Relaxed structures: P2/c ZnWO4(110) on I-42d AgAlTe2(110)

3 cells of ZnWO4(110) on 2 of AgAlTe2(110), with [1-1-1] along [1-10]; the film is strained by +2.8% and −3.1% in the plane and +0.9% along its normal. The learned potential PET-MAD placed the film on the substrate, for up to three pairs of terminations. DFT then relaxed up to 6 Å on each side of the interface, with the rest of the substrate held and the rest of the film rigid, and the same atoms of each slab alone.

The interface (18 Ag, 18 Al, 120 O, 36 Te, 30 W and 30 Zn atoms), relaxed in r2SCAN+rVV10:
252
Lattice="5.355 7.1874 0 -9.6467 7.1874 0 0 0 53.76" pbc="T T F"
Te 0.201 2.845 7.229
Te -1.945 10.032 7.229
Te -4.881 6.291 7.876
Te 2.62 6.29 7.876
Ag -0.341 0.499 8.497
Al 2.142 3.804 8.49
Ag -2.487 7.686 8.497
Al -0.003 10.992 8.49
Ag -0.656 3.458 9.778
Ag -2.802 10.646 9.778
Te -3.523 2.705 9.966
Te -5.669 9.892 9.966
Al -5.912 7.269 10.054
Al 1.588 7.269 10.054
Te -8.35 6.293 10.201
Te -0.849 6.293 10.201
Te -4.636 6.362 12.19
Te 2.865 6.362 12.19
Al 0 0 12.28
Ag -4.823 3.594 12.28
Ag 2.678 3.594 12.28
Al -2.146 7.187 12.28
Te 0.079 2.622 12.371
Te -2.067 9.81 12.371
Te -0.994 6.216 14.43
Te -3.14 13.403 14.43
Al -1.073 3.594 14.521
Ag -5.896 7.187 14.521
Ag 1.605 7.187 14.521
Al -3.219 10.781 14.521
Te -3.563 2.768 14.612
Te -5.709 9.956 14.612
Te 0.187 2.768 16.671
Te -1.959 9.956 16.671
Ag 0 0 16.762
Al -4.823 3.594 16.762
Al 2.678 3.594 16.762
Ag -2.146 7.187 16.762
Te -4.745 6.216 16.853
Te 2.756 6.216 16.853
Te -5.818 9.81 18.912
Te 1.683 9.81 18.912
Ag -1.073 3.594 19.003
Al -5.896 7.187 19.003
Al 1.605 7.187 19.003
Ag -3.219 10.781 19.003
Te -8.386 6.362 19.093
Te -0.886 6.362 19.093
Ag 0.341 10.737 21.127
Te 0.243 2.597 21.192
Te 2.931 6.337 21.2
Te -4.664 6.351 21.19
Al -2.174 7.227 21.213
Al -9.567 7.176 21.29
Te -2.258 9.841 21.349
Ag -6.776 10.733 21.417
Al -1.275 3.61 23.062
Te -0.867 6.231 23.236
Ag 1.728 7.552 23.398
Te -3.729 3.076 23.491
Al -3.227 10.81 23.628
Te -3.074 13.439 23.556
Ag -5.641 7.126 23.72
Te -5.737 9.905 23.881
Ag -2.809 7.005 24.977
Ag 4.399 7.272 24.986
Te -1.395 9.641 25.043
Te -0.427 2.789 25.336
Al 2.026 3.521 25.59
Te 2.177 6.124 26.106
Te -4.659 6.369 26.811
Al 0.012 10.945 26.8
O -7.678 9.725 27.101
O 1.435 9.912 27.242
O -3.424 9.675 27.306
O -1.454 3.616 28.309
O -1.005 10.823 28.309
O -5.891 10.823 28.483
Zn 2.426 6.187 28.67
W -2.938 2.714 28.755
Zn -2.838 6.279 28.821
W -2.618 9.849 28.785
W -7.433 9.866 28.857
O -1.869 8.191 28.996
O 3.068 8.209 28.956
O 1.233 4.452 29.075
O -6.886 8.125 29.138
O -3.384 11.778 29.172
O -3.776 4.468 29.279
Zn -7.648 6.216 29.255
O 0.448 2.267 29.709
O -1.054 5.79 29.77
O 4.003 5.883 29.9
O 0.787 9.46 29.913
O -5.933 5.775 30.019
O -4.135 9.527 29.957
W -0.389 4.13 30.102
Zn -0.703 0.72 30.236
Zn -0.31 7.785 30.221
W -5.015 11.392 30.202
W -5.356 4.071 30.334
Zn -5.23 7.835 30.273
O -1.939 3.179 30.682
O -6.614 10.443 30.743
O 1.436 6.843 30.803
O -3.523 6.876 30.82
O -1.599 10.427 30.761
O -8.597 6.907 30.876
O 0.336 4.285 31.726
O -4.603 4.273 31.929
O -4.306 11.506 31.854
O -6.22 7.903 32.003
O -1.222 7.89 31.993
O 3.762 7.901 31.995
W 2.17 6.99 32.419
Zn -2.895 3.32 32.493
Zn 2.046 3.379 32.511
W -7.806 7.01 32.493
W -2.804 6.988 32.458
Zn -2.621 10.54 32.532
O -7.126 5.366 32.727
O -2.103 5.356 32.715
O 2.868 5.359 32.722
O 0.98 1.647 32.795
O -3.664 8.81 32.794
O 1.333 8.806 32.784
O -1.256 2.915 33.592
O -4.388 6.633 33.554
O 0.613 6.633 33.554
O -5.903 10.102 33.592
O -0.902 10.102 33.592
O -4.033 13.82 33.554
Zn -5.444 4.9 33.806
Zn -0.443 4.9 33.806
Zn -5.089 12.087 33.806
W -0.607 1.262 33.885
W -5.253 8.449 33.885
W -0.252 8.449 33.885
O -6.833 7.555 34.357
O -1.832 7.555 34.357
O 3.168 7.555 34.357
O -3.713 3.95 34.481
O 1.287 3.95 34.481
O -3.359 11.137 34.481
O 0.139 1.424 35.493
O -4.507 8.611 35.493
O 0.493 8.611 35.493
O -6.389 5.007 35.619
O -1.388 5.006 35.619
O 3.613 5.006 35.619
W -2.97 4.113 36.091
W 2.03 4.113 36.091
W -2.616 11.3 36.091
Zn -7.78 7.663 36.17
Zn -2.779 7.663 36.17
Zn 2.221 7.663 36.17
O -2.318 2.46 36.382
O -3.834 5.928 36.419
O 1.166 5.928 36.419
O -6.965 9.648 36.382
O -1.964 9.648 36.382
O -3.48 13.115 36.419
O -4.554 3.746 37.189
O 0.447 3.746 37.189
O -6.069 7.215 37.228
O -1.068 7.215 37.228
O 3.932 7.215 37.228
O -4.199 10.934 37.189
Zn -0.609 2.013 37.442
Zn -5.255 9.2 37.442
Zn -0.255 9.2 37.442
W -5.419 5.562 37.52
W -0.418 5.562 37.52
W -5.064 12.75 37.52
O -1.998 4.668 37.992
O 3.002 4.668 37.992
O -1.644 11.855 37.992
O -8.525 8.25 38.116
O -3.525 8.25 38.116
O 1.476 8.25 38.116
O -4.674 5.724 39.129
O 0.327 5.724 39.129
O -4.319 12.912 39.129
O -1.554 2.12 39.255
O -6.2 9.307 39.255
O -1.2 9.307 39.255
W -7.782 8.414 39.727
W -2.782 8.414 39.727
W 2.219 8.414 39.727
Zn -2.946 4.776 39.806
Zn 2.055 4.776 39.806
Zn -2.591 11.964 39.806
O -7.131 6.761 40.018
O -2.13 6.761 40.018
O 2.87 6.761 40.018
O -4 3.041 40.055
O 1 3.041 40.055
O -3.646 10.229 40.055
O 0.271 0.856 40.798
O -4.375 8.043 40.798
O 0.626 8.043 40.798
O -1.274 4.296 40.87
O -5.92 11.483 40.87
O -0.92 11.483 40.87
W -0.577 2.665 41.136
Zn -5.448 6.309 41.11
Zn -0.448 6.309 41.11
Zn 4.553 6.309 41.11
W -5.223 9.853 41.136
W -0.223 9.853 41.136
O -2.161 1.781 41.623
O -6.807 8.968 41.623
O -1.806 8.968 41.623
O -3.781 5.413 41.824
O 1.22 5.413 41.824
O -3.426 12.601 41.824
O 0.205 2.793 42.748
O -4.441 9.98 42.748
O 0.559 9.98 42.748
O -6.47 6.438 42.826
O -1.469 6.438 42.826
O 3.531 6.438 42.826
W -3.01 5.641 43.434
W 1.991 5.641 43.434
Zn -7.676 9.015 43.425
Zn -2.676 9.015 43.425
Zn 2.325 9.015 43.425
W -2.655 12.829 43.434
O -2.477 3.905 43.753
O 2.524 3.905 43.753
O -8.845 7.408 43.819
O -3.844 7.408 43.819
O 1.157 7.408 43.819
O -2.122 11.092 43.753
Zn -0.679 3.542 44.384
Zn -5.325 10.729 44.384
Zn -0.324 10.729 44.384
O -4.652 5.198 44.548
O 0.349 5.198 44.548
O -4.298 12.386 44.548
O -1.424 1.617 44.614
O -6.07 8.804 44.614
O -1.07 8.804 44.614
W -5.464 7.05 45.007
W -0.464 7.05 45.007
W 4.537 7.05 45.007
O -7.02 6.157 45.256
O -2.02 6.157 45.256
O 2.981 6.157 45.256
O -4.819 7.275 46.552
O 0.182 7.275 46.552
O 5.182 7.275 46.552

The strained slab of P2/c ZnWO4(110) alone (120 O, 30 W and 30 Zn atoms), relaxed in r2SCAN+rVV10:
180
Lattice="5.355 7.1874 0 -9.6467 7.1874 0 0 0 33.6" pbc="T T F"
O 1.424 2.424 7.053
O -3.222 9.611 7.053
O 1.778 9.611 7.053
O -1.368 3.529 8.345
O -6.014 10.716 8.345
O -1.013 10.716 8.345
W -2.926 2.638 8.596
W -7.572 9.825 8.596
W -2.571 9.825 8.596
O -6.968 8.073 8.984
O -1.968 8.073 8.984
O 3.033 8.073 8.984
O -3.74 4.484 9.058
O 1.26 4.484 9.058
O -3.386 11.672 9.058
Zn -7.71 6.145 9.201
Zn -2.709 6.145 9.201
Zn 2.292 6.146 9.201
O 0.453 2.274 9.787
O -4.193 9.462 9.787
O 0.807 9.462 9.787
O -5.913 5.777 9.851
O -0.912 5.777 9.851
O 4.088 5.777 9.851
Zn -0.711 0.662 10.184
W -5.386 4.038 10.169
W -0.385 4.038 10.169
Zn -5.357 7.849 10.184
Zn -0.357 7.849 10.184
W -5.032 11.226 10.17
O -1.926 3.244 10.775
O -6.572 10.431 10.776
O -1.572 10.431 10.776
O -8.591 6.881 10.86
O -3.59 6.881 10.86
O 1.41 6.881 10.86
O -4.61 4.272 11.777
O 0.391 4.272 11.777
O -4.255 11.459 11.777
O -6.229 7.9 11.986
O -1.229 7.9 11.986
O 3.772 7.9 11.986
Zn -2.95 3.365 12.495
Zn 2.051 3.365 12.495
W -7.812 7.009 12.471
W -2.812 7.009 12.471
W 2.189 7.009 12.471
Zn -2.595 10.552 12.495
O -7.111 5.379 12.729
O -2.11 5.379 12.729
O 2.89 5.379 12.729
O 0.979 1.636 12.801
O -3.667 8.824 12.801
O 1.334 8.823 12.801
O -4.391 6.638 13.549
O 0.61 6.638 13.549
O -4.036 13.825 13.549
O -1.26 2.92 13.587
O -5.906 10.107 13.587
O -0.905 10.107 13.587
Zn -5.447 4.905 13.802
Zn -0.446 4.904 13.802
Zn -5.092 12.092 13.802
W -0.61 1.266 13.88
W -5.256 8.454 13.88
W -0.255 8.454 13.88
O -6.836 7.56 14.352
O -1.835 7.56 14.352
O 3.165 7.56 14.352
O -3.716 3.955 14.476
O 1.284 3.954 14.476
O -3.362 11.142 14.476
O 0.136 1.429 15.488
O -4.511 8.616 15.488
O 0.49 8.616 15.488
O -6.392 5.011 15.614
O -1.391 5.011 15.614
O 3.609 5.011 15.614
W -2.973 4.118 16.086
W 2.027 4.118 16.086
W -2.619 11.305 16.086
Zn -7.783 7.668 16.166
Zn -2.783 7.668 16.166
Zn 2.218 7.668 16.166
O -2.322 2.465 16.377
O -3.837 5.933 16.414
O 1.163 5.933 16.414
O -6.968 9.652 16.377
O -1.967 9.652 16.377
O -3.483 13.12 16.414
O -4.557 3.751 17.184
O 0.444 3.751 17.184
O -6.072 7.22 17.223
O -1.071 7.22 17.223
O 3.929 7.22 17.223
O -4.202 10.939 17.184
Zn -0.612 2.018 17.437
Zn -5.258 9.205 17.437
Zn -0.258 9.205 17.437
W -5.422 5.567 17.515
W -0.422 5.567 17.515
W -5.068 12.754 17.515
O -2.002 4.673 17.987
O 2.999 4.673 17.987
O -1.647 11.86 17.987
O -8.529 8.255 18.111
O -3.528 8.255 18.111
O 1.472 8.255 18.111
O -4.677 5.729 19.124
O 0.324 5.729 19.124
O -4.322 12.916 19.124
O -1.557 2.125 19.25
O -6.203 9.312 19.25
O -1.203 9.312 19.25
W -7.785 8.418 19.722
W -2.785 8.418 19.722
W 2.216 8.418 19.722
Zn -2.949 4.781 19.801
Zn 2.052 4.781 19.801
Zn -2.594 11.969 19.801
O -7.134 6.766 20.013
O -2.133 6.766 20.013
O 2.867 6.766 20.013
O -4.004 3.046 20.05
O 0.997 3.046 20.05
O -3.649 10.233 20.05
O 0.268 0.861 20.793
O -4.378 8.048 20.793
O 0.622 8.048 20.793
O -1.277 4.301 20.865
O -5.924 11.488 20.865
O -0.923 11.488 20.865
W -0.58 2.67 21.131
Zn -5.452 6.314 21.105
Zn -0.451 6.314 21.105
Zn 4.55 6.314 21.105
W -5.226 9.858 21.131
W -0.226 9.858 21.131
O -2.164 1.785 21.618
O -6.81 8.973 21.618
O -1.81 8.973 21.618
O -3.784 5.418 21.819
O 1.216 5.418 21.819
O -3.43 12.605 21.819
O 0.202 2.798 22.743
O -4.444 9.985 22.743
O 0.556 9.985 22.743
O -6.473 6.443 22.821
O -1.472 6.443 22.821
O 3.528 6.443 22.821
W -3.013 5.646 23.429
W 1.988 5.646 23.429
Zn -7.679 9.02 23.421
Zn -2.679 9.02 23.421
Zn 2.322 9.02 23.421
W -2.659 12.834 23.429
O -2.48 3.91 23.748
O 2.52 3.91 23.748
O -2.126 11.097 23.748
O -8.848 7.413 23.814
O -3.847 7.413 23.814
O 1.153 7.413 23.814
Zn -0.682 3.547 24.379
Zn -5.328 10.734 24.379
Zn -0.327 10.734 24.379
O -4.655 5.203 24.544
O 0.345 5.203 24.544
O -4.301 12.391 24.544
O -1.427 1.622 24.608
O -6.073 8.809 24.608
O -1.073 8.809 24.608
W -5.467 7.055 25.002
W -0.467 7.055 25.002
W 4.534 7.055 25.002
O -7.023 6.162 25.251
O -2.023 6.162 25.251
O 2.978 6.162 25.251
O -4.822 7.28 26.547
O 0.178 7.28 26.547
O 5.179 7.28 26.547

The interface (18 Ag, 18 Al, 120 O, 36 Te, 30 W and 30 Zn atoms), relaxed in r2SCAN+rVV10:
252
Lattice="5.355 7.1874 0 -9.6467 7.1874 0 0 0 53.76" pbc="T T F"
Te 0.201 2.845 7.443
Te -1.945 10.032 7.443
Te -4.881 6.291 8.09
Te 2.62 6.29 8.09
Ag -0.341 0.499 8.711
Al 2.142 3.804 8.704
Ag -2.487 7.686 8.711
Al -0.003 10.992 8.704
Ag -0.656 3.458 9.992
Ag -2.802 10.646 9.992
Te -3.523 2.705 10.18
Te -5.669 9.892 10.18
Al -5.912 7.269 10.268
Al 1.588 7.269 10.268
Te -8.35 6.293 10.415
Te -0.849 6.293 10.415
Te -4.636 6.362 12.404
Te 2.865 6.362 12.404
Al 0 0 12.494
Ag -4.823 3.594 12.494
Ag 2.678 3.594 12.494
Al -2.146 7.187 12.494
Te 0.079 2.622 12.585
Te -2.067 9.81 12.585
Te -0.994 6.216 14.644
Te -3.14 13.403 14.644
Al -1.073 3.594 14.735
Ag -5.896 7.187 14.735
Ag 1.605 7.187 14.735
Al -3.219 10.781 14.735
Te -3.563 2.768 14.826
Te -5.709 9.956 14.826
Te 0.187 2.768 16.885
Te -1.959 9.956 16.885
Ag 0 0 16.976
Al -4.823 3.594 16.976
Al 2.678 3.594 16.976
Ag -2.146 7.187 16.976
Te -4.745 6.216 17.067
Te 2.756 6.216 17.067
Te -5.818 9.81 19.126
Te 1.683 9.81 19.126
Ag -1.073 3.594 19.217
Al -5.896 7.187 19.217
Al 1.605 7.187 19.217
Ag -3.219 10.781 19.217
Te -8.386 6.362 19.308
Te -0.886 6.362 19.308
Ag 0.267 10.832 21.28
Te 2.939 6.297 21.368
Te -4.69 6.385 21.427
Al -2.181 7.183 21.436
Te 0.157 2.594 21.465
Al -9.572 7.165 21.499
Te -2.261 9.801 21.599
Ag -6.844 10.687 21.612
Al -1.241 3.55 23.457
Te -0.911 6.166 23.465
Te -3.731 2.82 23.593
Te -8.359 6.258 23.688
Ag 1.711 7.268 23.652
Al -3.242 10.833 23.835
Ag -5.51 7.104 24.064
Te -5.751 9.891 24.056
Ag 4.546 7.157 25.222
Ag -2.624 7.322 25.244
Te -0.398 2.681 25.704
Al 2.046 3.554 25.797
Te -1.768 9.934 25.783
Al -4.599 3.557 25.949
Te 2.254 6.079 26.195
Te -4.612 6.053 26.586
O -3.85 2.891 27.407
O 2.07 3.017 27.479
O -2.444 8.313 28.285
O -3.267 11.46 28.362
O -7.084 7.638 28.482
O 3.15 8.053 28.56
Zn -2.958 6.513 28.71
Zn 2.265 6.293 28.77
W -2.872 2.447 28.878
Zn -7.928 5.958 28.9
W -7.221 9.334 28.992
W -2.502 9.953 29.016
O -1.513 3.517 29.235
O 0.465 6.927 29.403
O -5.698 10.123 29.41
O -0.867 10.459 29.409
O -4.231 14.083 29.47
O -4.62 7.049 29.594
O 1.144 2.421 30.206
O -1.968 6 30.446
O 1.537 9.513 30.385
O 3.091 5.86 30.523
O -6.91 5.813 30.633
O -3.334 9.606 30.564
Zn -0.519 3.251 31.024
W -0.341 6.776 30.959
W 4.669 6.797 31.043
W -5.374 6.796 31.137
Zn -0.098 10.404 31.231
O -1.364 1.272 31.292
O -6.197 8.404 31.33
O -0.961 8.426 31.324
Zn -5.113 10.439 31.252
O -4.467 4.973 31.407
O 0.496 4.973 31.366
O -4.1 12.161 31.416
O 1.265 7.146 32.104
O -8.765 7.17 32.148
O -2.198 3.725 32.153
O 2.751 3.7 32.172
O -3.786 7.175 32.209
O -1.814 10.883 32.288
Zn -2.658 8.862 32.393
Zn 2.319 8.872 32.381
W -2.901 5.342 32.497
W 2.08 5.348 32.483
Zn -7.76 8.907 32.456
W -2.53 12.508 32.505
O -1.32 6.237 32.915
O 3.672 6.22 32.941
O -6.324 6.245 33.012
O 0.212 2.638 33.09
O -4.425 9.812 33.098
O 0.62 9.809 33.113
O -3.657 5.164 34.098
O 1.344 5.164 34.098
O -3.302 12.352 34.098
O -6.776 8.769 34.224
O -1.776 8.769 34.224
O 3.225 8.769 34.224
W -0.548 2.475 34.696
W -5.194 9.662 34.696
W -0.194 9.662 34.696
Zn -5.385 6.112 34.775
Zn -0.384 6.112 34.775
Zn -5.03 13.3 34.775
O 0.316 0.66 35.024
O -1.2 4.128 34.987
O -4.33 7.847 35.024
O 0.671 7.847 35.024
O -5.846 11.315 34.987
O -0.845 11.315 34.987
O 1.036 2.842 35.794
O -7.096 6.56 35.833
O -2.095 6.56 35.833
O 2.905 6.56 35.833
O -3.611 10.029 35.794
O 1.39 10.029 35.794
Zn -2.909 4.575 36.047
Zn 2.092 4.575 36.047
Zn -2.554 11.763 36.047
W -7.746 8.213 36.125
W -2.745 8.213 36.125
W 2.255 8.213 36.125
O -1.52 1.92 36.597
O -6.166 9.107 36.597
O -1.165 9.107 36.597
O -4.639 5.525 36.721
O 0.361 5.525 36.721
O -4.285 12.713 36.721
O -8.491 8.051 37.733
O -3.491 8.051 37.733
O 1.51 8.051 37.733
O -1.964 4.468 37.86
O 3.037 4.468 37.86
O -1.609 11.656 37.86
W -5.382 5.362 38.332
W -0.382 5.362 38.332
W -5.028 12.549 38.332
Zn -0.573 1.812 38.411
Zn -5.219 8.999 38.411
Zn -0.218 8.999 38.411
O -6.034 7.015 38.623
O -1.033 7.015 38.623
O 3.967 7.015 38.623
O -4.518 3.547 38.66
O 0.482 3.547 38.66
O -4.164 10.734 38.66
O -3.799 5.729 39.43
O 1.202 5.729 39.43
O -3.444 12.916 39.43
O -2.284 2.26 39.469
O -6.93 9.447 39.469
O -1.929 9.447 39.469
Zn -7.743 7.462 39.683
Zn -2.743 7.462 39.683
Zn 2.258 7.462 39.683
W -2.933 3.913 39.761
W 2.067 3.913 39.761
W -2.579 11.1 39.761
O -6.354 4.807 40.233
O -1.353 4.807 40.233
O -6 11.994 40.233
O 0.173 1.225 40.357
O -4.473 8.412 40.357
O 0.527 8.412 40.357
O -3.727 3.764 41.347
O 1.274 3.764 41.347
O -3.372 10.952 41.347
O -6.806 7.357 41.506
O -1.805 7.357 41.506
O 3.195 7.357 41.506
W -0.579 1.044 41.958
W -5.225 8.232 41.958
W -0.225 8.232 41.958
Zn -5.437 4.705 42.067
Zn -0.437 4.705 42.067
Zn -5.083 11.893 42.067
O -1.296 2.663 42.264
O -5.942 9.85 42.264
O -0.941 9.85 42.264
O -4.391 6.431 42.354
O 0.609 6.43 42.354
O -4.037 13.618 42.354
O 1.009 1.422 43.057
O -2.131 5.184 43.072
O 2.869 5.184 43.072
O -3.637 8.609 43.057
O 1.363 8.609 43.057
O -1.777 12.372 43.072
Zn -3.02 3.197 43.254
Zn 1.981 3.197 43.254
Zn -2.665 10.384 43.254
W -7.774 6.819 43.443
W -2.773 6.819 43.443
W 2.227 6.819 43.443
O -4.775 3.981 43.943
O 0.226 3.981 43.943
O -4.42 11.169 43.943
O -6.177 7.673 43.96
O -1.177 7.673 43.96
O 3.824 7.672 43.96
O -2.334 3.43 45.098
O -8.445 6.667 45.06
O -3.445 6.667 45.06
O 1.556 6.667 45.06
O -6.98 10.618 45.098
O -1.979 10.618 45.098
W -0.647 3.723 45.485
W -5.293 10.911 45.485
W -0.293 10.911 45.485
Zn -5.149 7.373 45.659
Zn -0.149 7.373 45.659
Zn 4.852 7.373 45.659
O -0.178 2.122 46.206
O -4.824 9.309 46.206
O 0.176 9.309 46.206
O -5.543 5.327 46.296
O -0.542 5.327 46.296
O -5.188 12.514 46.296

The strained slab of P2/c ZnWO4(110) alone (120 O, 30 W and 30 Zn atoms), relaxed in r2SCAN+rVV10:
180
Lattice="5.355 7.1874 0 -9.6467 7.1874 0 0 0 32" pbc="T T F"
O -7.658 9.157 6.676
O 2.469 8.339 7.107
O -3.394 4.276 7.218
O -2.457 7.933 7.172
O -3.132 10.996 7.156
O 1.658 4.743 7.342
Zn -2.957 6.109 7.807
Zn 2.079 6.537 7.785
W 2.145 3.105 7.947
W -2.846 2.732 7.976
W -2.471 9.535 7.985
Zn -3.039 12.526 8.285
O -1.186 3.111 8.376
O -4.682 6.858 8.414
O -0.839 10.069 8.376
O -5.774 10.398 8.373
O -4.235 14.043 8.435
O 0.315 7.072 8.486
O 1.265 2.447 9.43
O -1.926 5.887 9.547
O -3.38 9.401 9.51
O 1.634 9.601 9.502
O -6.946 5.792 9.553
O 3.067 5.968 9.563
W -5.363 6.726 10.018
W 4.662 6.813 10.048
W -0.346 6.78 10.073
Zn -0.414 3.221 10.204
Zn -5.115 10.349 10.198
Zn -0.131 10.363 10.225
O -1.339 1.259 10.337
O -6.026 8.362 10.342
O -4.041 12.111 10.286
O -4.474 4.929 10.399
O 0.55 4.998 10.412
O -1.022 8.399 10.459
O -8.744 7.126 11.148
O -3.77 7.117 11.12
O -2.167 3.705 11.22
O 1.275 7.174 11.168
O -6.829 10.92 11.212
O -1.848 10.864 11.234
Zn -7.703 8.902 11.313
Zn 2.32 8.899 11.409
W -2.898 5.322 11.508
W 2.12 5.359 11.515
Zn -2.719 8.829 11.451
W -2.526 12.501 11.521
O 3.744 6.217 11.947
O -6.311 6.193 11.964
O -1.329 6.214 11.986
O 0.255 2.62 12.124
O -4.414 9.812 12.107
O 0.607 9.821 12.128
O -3.654 5.157 13.11
O 1.347 5.157 13.11
O -3.3 12.344 13.11
O -6.773 8.761 13.237
O -1.773 8.761 13.237
O 3.228 8.761 13.237
W -0.545 2.467 13.709
W -5.191 9.655 13.709
W -0.191 9.655 13.709
Zn -5.382 6.105 13.788
Zn -0.381 6.105 13.788
Zn -5.027 13.292 13.788
O 0.319 0.652 14.037
O -1.197 4.12 13.999
O -4.327 7.84 14.037
O 0.673 7.84 14.037
O -5.843 11.307 13.999
O -0.842 11.307 13.999
O 1.038 2.834 14.807
O -7.093 6.553 14.845
O -2.092 6.553 14.845
O 2.908 6.553 14.845
O -3.608 10.021 14.807
O 1.393 10.021 14.807
Zn -2.906 4.567 15.06
Zn 2.095 4.567 15.06
W -7.743 8.205 15.138
W -2.742 8.205 15.138
W 2.258 8.205 15.138
Zn -2.552 11.755 15.06
O -1.517 1.912 15.61
O -6.163 9.1 15.61
O -1.162 9.1 15.61
O -4.636 5.518 15.734
O 0.364 5.518 15.734
O -4.282 12.705 15.734
O -8.488 8.043 16.746
O -3.488 8.043 16.746
O 1.513 8.043 16.746
O -1.961 4.46 16.872
O 3.04 4.46 16.872
O -1.607 11.648 16.872
W -5.38 5.354 17.344
W -0.379 5.354 17.344
W -5.025 12.541 17.344
Zn -0.57 1.804 17.424
Zn -5.216 8.991 17.424
Zn -0.215 8.991 17.424
O -6.031 7.007 17.635
O -1.03 7.007 17.635
O 3.97 7.007 17.635
O -4.515 3.539 17.672
O 0.485 3.539 17.672
O -4.161 10.726 17.672
O -3.796 5.721 18.442
O 1.205 5.721 18.442
O -3.441 12.908 18.442
O -2.281 2.252 18.481
O -6.927 9.439 18.481
O -1.926 9.439 18.481
Zn -7.74 7.454 18.695
Zn -2.74 7.454 18.695
Zn 2.261 7.454 18.695
W -2.931 3.905 18.774
W 2.07 3.905 18.774
W -2.576 11.092 18.774
O -6.351 4.799 19.245
O -1.35 4.799 19.245
O -5.997 11.986 19.245
O 0.176 1.217 19.369
O -4.47 8.404 19.369
O 0.53 8.404 19.369
O -3.724 3.757 20.359
O 1.277 3.757 20.359
O -3.369 10.944 20.359
O -6.803 7.349 20.519
O -1.802 7.349 20.519
O 3.198 7.349 20.519
W -0.576 1.037 20.97
W -5.222 8.224 20.97
W -0.222 8.224 20.97
Zn -5.434 4.697 21.08
Zn -0.434 4.697 21.08
Zn -5.08 11.885 21.08
O -1.293 2.655 21.276
O -5.939 9.842 21.276
O -0.938 9.842 21.276
O -4.388 6.423 21.366
O 0.612 6.423 21.366
O -4.034 13.61 21.366
O 1.012 1.414 22.07
O -2.128 5.176 22.084
O 2.872 5.176 22.084
O -3.634 8.602 22.07
O 1.366 8.602 22.07
O -1.774 12.364 22.084
Zn -3.017 3.189 22.266
Zn 1.984 3.189 22.266
Zn -2.662 10.377 22.266
W -7.771 6.811 22.456
W -2.771 6.811 22.456
W 2.23 6.811 22.456
O -4.772 3.973 22.956
O 0.229 3.973 22.956
O -6.174 7.665 22.973
O -1.174 7.665 22.973
O 3.827 7.665 22.973
O -4.417 11.161 22.956
O -2.331 3.422 24.11
O -8.442 6.659 24.072
O -3.442 6.659 24.072
O 1.559 6.659 24.072
O -6.977 10.61 24.11
O -1.976 10.61 24.11
W -0.645 3.716 24.498
W -5.291 10.903 24.498
W -0.29 10.903 24.498
Zn -5.146 7.365 24.671
Zn -0.146 7.365 24.671
Zn 4.855 7.365 24.671
O -0.175 2.114 25.219
O -4.821 9.301 25.219
O 0.179 9.301 25.219
O -5.54 5.319 25.308
O -0.539 5.319 25.308
O -5.185 12.506 25.308
